Relaxed structures: Al0.4375Ga0.5625P0.6875Sb0.3125/GaAs0.9375Sb0.0625 on GaAs(001)

Each layer is strained to the substrate's lattice, and an alloy is one quasirandom cell.

A superlattice of the two layers (Al11As23Ga37P15Sb10), relaxed in r2SCAN:
96
Lattice="7.9917 0 0 0 7.9917 0 0 0 34.1045" pbc="T T T"
Ga 0.003 4.059 0.533
Ga 3.984 3.981 0.574
Al 0.143 7.938 0.686
Ga 3.849 7.98 0.728
Sb 1.974 4.038 2.165
Sb 6.011 4.051 2.155
P 1.967 7.934 2.198
Sb 6.005 7.934 2.169
Ga 1.882 1.875 3.566
Al 6.168 2 3.697
Al 1.996 6.116 3.759
Al 5.983 5.996 3.889
P 0.057 1.968 5.074
Sb 3.983 1.981 5.082
P 0.024 6.006 5.137
P 3.965 6.018 5.161
Al 0.013 0.02 6.442
Ga 0.034 3.958 6.421
Ga 3.975 4.1 6.557
Al 3.998 7.877 6.604
P 1.958 0.008 7.811
P 6.049 0.012 7.805
P 1.962 3.993 7.816
P 6.04 3.986 7.81
Ga 1.872 5.994 9.074
Al 6.154 6.012 9.082
Ga 1.989 2.001 9.154
Ga 6.004 1.978 9.182
P 0.021 1.99 10.508
P 3.97 1.954 10.509
P 0.028 6.029 10.495
Sb 3.988 6.002 10.541
Ga 0.008 4.027 11.747
Ga 3.993 3.818 11.917
Al 0.123 7.986 11.862
Ga 3.849 0.135 12.04
P 1.923 0.003 13.426
Sb 6.033 0 13.426
Sb 1.943 4.001 13.436
Sb 6.053 4.005 13.436
Ga 1.82 1.868 14.873
Al 6.21 1.995 15.03
Al 1.986 6.145 14.954
Al 5.977 6.012 15.099
Sb 3.965 1.984 16.33
P 0.024 6.027 16.346
P 0.062 1.969 16.443
P 3.949 6.035 16.352
Ga 0.044 4.029 17.693
Ga 0.008 7.964 17.75
Ga 3.948 4.135 17.763
Ga 3.988 7.875 17.821
As 6.004 4.034 19.102
As 1.98 4.04 19.184
As 1.983 7.956 19.193
As 6.008 7.958 19.173
Ga 2.007 2.001 20.54
Ga 5.978 2.015 20.51
Ga 1.968 5.996 20.631
Ga 6.019 5.979 20.592
As 7.981 2.005 21.912
As 3.999 2.004 21.96
As 4.002 5.989 21.988
As 7.98 5.99 22.036
Ga 3.997 0.006 23.388
Ga 7.984 0.046 23.366
Ga 3.995 3.991 23.394
Ga 7.987 3.952 23.372
As 1.978 0.027 24.786
As 6.006 0.028 24.787
As 1.979 3.969 24.785
As 6.007 3.968 24.786
Ga 1.906 5.989 26.15
Ga 6.077 5.993 26.143
Ga 1.992 2.002 26.242
Ga 5.994 2 26.237
As 3.998 2.007 27.648
As 7.982 5.985 27.645
As 7.983 2.003 27.655
Sb 3.997 5.987 27.652
Ga 7.987 0 29.055
Ga 3.993 0.099 29.131
Ga 7.971 3.991 29.086
Ga 4.009 3.9 29.161
As 1.98 0.025 30.487
As 6.005 0.023 30.497
As 1.981 3.967 30.5
As 6.003 3.968 30.575
Ga 1.958 1.994 31.927
Ga 2.018 5.994 31.856
Ga 5.97 6.032 31.92
Ga 6.016 1.953 31.985
As 3.958 1.948 33.339
As 0.031 6.041 33.253
As 3.96 6.019 33.331
As 0.022 1.966 33.395
